Relaxed structures from a DFT study of N2 on Te's site in free-standing monolayer 2H-MoTe2

They can include metastable forms and reference structures, such as a clean host or a free molecule. Learned potentials proposed many of the starting structures, and made any amorphous part.

A slab (Mo36N2Te71, net moment 2 μB), relaxed in rev-vdW-DF2:
109
Lattice="21.2289 0 0 -10.6145 18.3848 0 0 0 20" pbc="T T F"
Te 0.045 2.017 7.994
Te 3.579 2.038 8.213
Te 1.761 5.095 8.248
Te -8.82 17.331 8.213
Te 8.852 17.377 8.247
Te 7.094 2.039 8.279
Te 10.616 2.043 8.302
Te 14.139 2.042 8.285
Te 5.307 5.108 8.281
Te 8.841 5.11 8.305
Te 12.374 5.109 8.317
Te 15.896 5.123 8.281
Te -3.544 8.184 8.286
Te -0.007 8.151 8.293
Te 3.531 8.155 8.317
Te 7.071 8.174 8.313
Te 10.607 8.176 8.31
Te 14.146 8.18 8.317
Te -5.306 11.234 8.303
Te -1.76 11.221 8.318
Te 1.777 11.224 8.313
Te 5.311 11.233 8.317
Te 8.841 11.239 8.313
Te 12.379 11.238 8.305
Te -7.064 14.286 8.279
Te -3.521 14.287 8.293
Te 0.016 14.29 8.304
Te 3.552 14.298 8.312
Te 7.087 14.314 8.316
Te 10.614 14.299 8.281
Te -5.275 17.345 8.252
Te -1.75 17.355 8.293
Te 1.786 17.364 8.317
Te 5.321 17.38 8.293
Te 17.732 2.108 8.38
Te -1.804 5.039 8.381
Mo 0.06 0.094 9.965
Mo 1.718 2.966 9.966
Mo -7.07 18.382 10.024
Mo 10.616 0.003 10.112
Mo 14.179 0.019 10.116
Mo -1.465 2.888 10.132
Mo 5.304 3.055 10.073
Mo 8.84 3.061 10.107
Mo 12.382 3.053 10.117
Mo 15.838 3.115 10.115
Mo 0.018 6.104 10.095
Mo 3.52 6.075 10.095
Mo 7.063 6.121 10.111
Mo 10.602 6.134 10.12
Mo 14.148 6.132 10.12
Mo 17.605 6.176 10.116
Mo -5.298 9.2 10.118
Mo -1.772 9.161 10.117
Mo 1.753 9.173 10.117
Mo 5.302 9.184 10.124
Mo 8.842 9.195 10.124
Mo 12.373 9.201 10.121
Mo -7.076 12.263 10.108
Mo -3.539 12.254 10.113
Mo 0.012 12.252 10.119
Mo 3.545 12.253 10.124
Mo 7.081 12.266 10.124
Mo 10.615 12.272 10.112
Mo -8.838 15.329 10.073
Mo -5.301 15.322 10.086
Mo -1.759 15.315 10.107
Mo 1.78 15.314 10.119
Mo 5.316 15.345 10.116
Mo 8.883 15.364 10.095
Mo -3.536 18.38 10.086
Mo 7.107 18.382 10.095
N 0.188 1.935 11.016
Te 3.476 2.028 11.836
Te 17.721 2.088 11.844
Te -1.792 5.058 11.845
Te -8.863 17.426 11.835
Te 7.055 2.033 11.9
Te 10.604 2.041 11.924
Te 14.141 2.042 11.949
Te 1.73 4.97 11.867
Te 5.289 5.077 11.909
Te 8.831 5.1 11.923
Te 12.373 5.106 11.923
Te -0.003 8.125 11.927
Te 3.521 8.123 11.911
Te -3.543 8.182 11.949
Te 7.069 8.161 11.929
Te 10.609 8.174 11.934
Te 14.148 8.181 11.924
Te -5.311 11.245 11.925
Te -1.765 11.222 11.916
Te 1.773 11.218 11.928
Te 5.312 11.233 11.933
Te 8.85 11.247 11.929
Te 12.382 11.251 11.924
Te -7.078 14.323 11.901
Te -3.54 14.306 11.911
Te 0.005 14.297 11.926
Te 3.555 14.305 11.928
Te 7.11 14.34 11.911
Te 10.632 14.331 11.909
Te -5.329 17.377 11.878
Te -1.775 17.363 11.911
Te 1.783 17.368 11.915
Te 5.346 17.39 11.926
Te 8.944 17.467 11.867
N -0.496 2.327 12.006
Te 15.901 5.119 11.955

A slab (Mo36N2Te71, charge -1, net moment 1 μB), relaxed in rev-vdW-DF2:
109
Lattice="21.2289 0 0 -10.6145 18.3848 0 0 0 20" pbc="T T F"
Te 0.074 2 7.993
Te 3.603 2.025 8.214
Te -8.796 17.315 8.214
Te 7.102 2.031 8.29
Te 10.612 2.036 8.311
Te 14.135 2.048 8.288
Te 1.751 5.084 8.26
Te 5.302 5.102 8.297
Te 8.834 5.107 8.321
Te 12.358 5.104 8.338
Te 15.86 5.142 8.283
Te -0.017 8.13 8.309
Te 3.522 8.147 8.338
Te -3.552 8.185 8.288
Te 7.065 8.174 8.332
Te 10.601 8.178 8.326
Te 14.142 8.193 8.337
Te -5.303 11.24 8.311
Te -1.759 11.211 8.34
Te 1.776 11.217 8.331
Te 5.309 11.235 8.335
Te 8.837 11.244 8.332
Te 12.377 11.245 8.321
Te -7.053 14.282 8.289
Te -3.51 14.283 8.305
Te 0.022 14.287 8.319
Te 3.558 14.303 8.331
Te 7.089 14.325 8.339
Te 10.616 14.306 8.296
Te -5.258 17.335 8.261
Te -1.741 17.348 8.305
Te 1.796 17.368 8.341
Te 5.334 17.399 8.31
Te 8.856 17.391 8.26
Te 17.741 2.154 8.431
Te -1.841 5.009 8.431
Mo 0.097 0.075 9.967
Mo 1.751 2.943 9.968
Mo -7.051 18.371 10.03
Mo 10.613 0.003 10.126
Mo 14.192 0.033 10.132
Mo 17.728 0.007 10.114
Mo 5.315 3.043 10.083
Mo 12.37 3.032 10.131
Mo 8.839 3.053 10.121
Mo 15.78 3.158 10.129
Mo 0.012 6.093 10.114
Mo 3.512 6.061 10.109
Mo 7.055 6.117 10.126
Mo 10.587 6.137 10.134
Mo 14.13 6.141 10.131
Mo 17.539 6.204 10.128
Mo -1.778 9.143 10.131
Mo -5.287 9.22 10.13
Mo 1.74 9.165 10.133
Mo 5.295 9.184 10.141
Mo 8.837 9.197 10.14
Mo 12.362 9.212 10.134
Mo -7.069 12.267 10.12
Mo -3.541 12.256 10.126
Mo 0.014 12.251 10.134
Mo 3.545 12.253 10.141
Mo 7.077 12.271 10.141
Mo 10.613 12.281 10.126
Mo -8.822 15.323 10.083
Mo -5.29 15.317 10.097
Mo -1.752 15.311 10.121
Mo 1.782 15.311 10.135
Mo 5.316 15.359 10.133
Mo 8.891 15.377 10.109
Mo -3.527 18.371 10.097
Mo -1.377 2.839 10.167
N 0.251 1.898 11.016
Te 3.493 2.013 11.847
Te 17.717 2.141 11.831
Te -1.839 5.036 11.832
Te -8.842 17.416 11.845
Te 7.06 2.024 11.913
Te 10.6 2.036 11.942
Te 1.719 4.945 11.876
Te 5.283 5.066 11.919
Te 8.824 5.096 11.935
Te 12.36 5.102 11.928
Te -0.014 8.105 11.943
Te 3.51 8.112 11.922
Te 7.063 8.159 11.942
Te 10.605 8.176 11.948
Te 14.145 8.194 11.928
Te -1.766 11.212 11.922
Te 1.771 11.212 11.942
Te 5.309 11.234 11.949
Te -5.308 11.251 11.941
Te 8.849 11.252 11.942
Te 12.382 11.259 11.934
Te -7.068 14.322 11.913
Te -3.532 14.303 11.924
Te 0.01 14.294 11.942
Te 3.56 14.31 11.942
Te 10.638 14.34 11.919
Te 7.114 14.353 11.922
Te -5.317 17.369 11.888
Te -1.769 17.357 11.925
Te 1.791 17.373 11.923
Te 5.358 17.409 11.944
Te 8.962 17.489 11.876
Te 14.136 2.05 11.974
N -0.451 2.304 12.007
Te 15.864 5.141 11.975
Te -3.553 8.182 11.973

A slab (Mo36N2Te71, charge -2), relaxed in rev-vdW-DF2:
109
Lattice="21.2289 0 0 -10.6145 18.3848 0 0 0 20" pbc="T T F"
Te 0.071 2.002 7.99
Te 3.611 2.025 8.22
Te -8.793 17.311 8.22
Te 7.107 2.026 8.297
Te 10.612 2.033 8.323
Te 14.129 2.042 8.297
Te 1.744 5.084 8.274
Te 5.297 5.102 8.305
Te 8.835 5.105 8.333
Te 15.871 5.137 8.298
Te -0.015 8.143 8.317
Te -3.548 8.192 8.297
Te 7.062 8.175 8.346
Te 10.603 8.178 8.338
Te -5.299 11.243 8.323
Te 1.774 11.22 8.347
Te 5.306 11.237 8.35
Te 8.835 11.247 8.346
Te 12.38 11.246 8.333
Te -7.047 14.283 8.298
Te -3.507 14.283 8.317
Te 0.022 14.287 8.332
Te 3.554 14.303 8.347
Te 10.614 14.311 8.305
Te -5.256 17.335 8.271
Te -1.739 17.345 8.317
Te 5.324 17.392 8.318
Te 8.853 17.398 8.274
Te 17.736 2.145 8.441
Te -1.835 5.016 8.441
Te 12.363 5.101 8.351
Te 3.519 8.15 8.352
Te 14.148 8.193 8.351
Te -1.758 11.214 8.356
Te 7.085 14.328 8.352
Te 1.793 17.364 8.356
Mo 0.104 0.087 9.966
Mo 1.746 2.931 9.966
Mo -7.044 18.367 10.039
Mo 10.611 0 10.139
Mo 14.187 0.03 10.145
Mo 5.326 3.041 10.087
Mo 8.841 3.049 10.131
Mo 12.369 3.025 10.142
Mo 15.77 3.144 10.137
Mo 0.011 6.117 10.129
Mo 3.512 6.065 10.118
Mo 7.055 6.116 10.134
Mo 10.589 6.136 10.145
Mo 14.136 6.139 10.142
Mo 17.547 6.219 10.137
Mo -1.777 9.148 10.145
Mo -5.28 9.225 10.142
Mo 1.738 9.171 10.148
Mo 12.365 9.212 10.145
Mo -7.065 12.269 10.131
Mo -3.54 12.26 10.139
Mo 10.615 12.282 10.135
Mo -8.816 15.319 10.087
Mo -5.284 15.316 10.107
Mo -1.75 15.31 10.135
Mo 5.31 15.359 10.148
Mo 8.888 15.376 10.118
Mo -3.521 18.368 10.107
Mo 7.092 18.382 10.129
Mo -1.371 2.834 10.171
Mo 5.291 9.187 10.154
Mo 8.838 9.197 10.151
Mo 0.014 12.256 10.151
Mo 3.543 12.254 10.157
Mo 7.074 12.274 10.154
Mo 1.777 15.309 10.151
N 0.252 1.897 11.033
Te 3.493 2.015 11.849
Te 17.727 2.133 11.832
Te -1.827 5.03 11.832
Te -8.844 17.418 11.85
Te 7.06 2.023 11.923
Te 1.708 4.93 11.876
Te 5.28 5.062 11.926
Te 8.824 5.095 11.942
Te 12.365 5.099 11.937
Te 3.506 8.108 11.935
Te 14.15 8.192 11.937
Te -1.767 11.215 11.936
Te 12.383 11.261 11.943
Te -7.067 14.326 11.923
Te -3.532 14.305 11.939
Te 10.64 14.347 11.926
Te 7.116 14.36 11.935
Te -5.316 17.37 11.897
Te -1.77 17.356 11.939
Te 1.788 17.372 11.936
Te 8.968 17.506 11.877
Te 10.598 2.035 11.954
Te 14.135 2.046 11.988
N -0.469 2.312 12.01
Te 15.877 5.134 11.978
Te -0.015 8.113 11.964
Te -3.548 8.185 11.988
Te 7.062 8.158 11.951
Te 10.607 8.176 11.958
Te 1.77 11.214 11.957
Te 5.309 11.234 11.963
Te -5.308 11.254 11.954
Te 8.85 11.255 11.951
Te 0.007 14.295 11.96
Te 3.557 14.31 11.957
Te 5.349 17.406 11.964
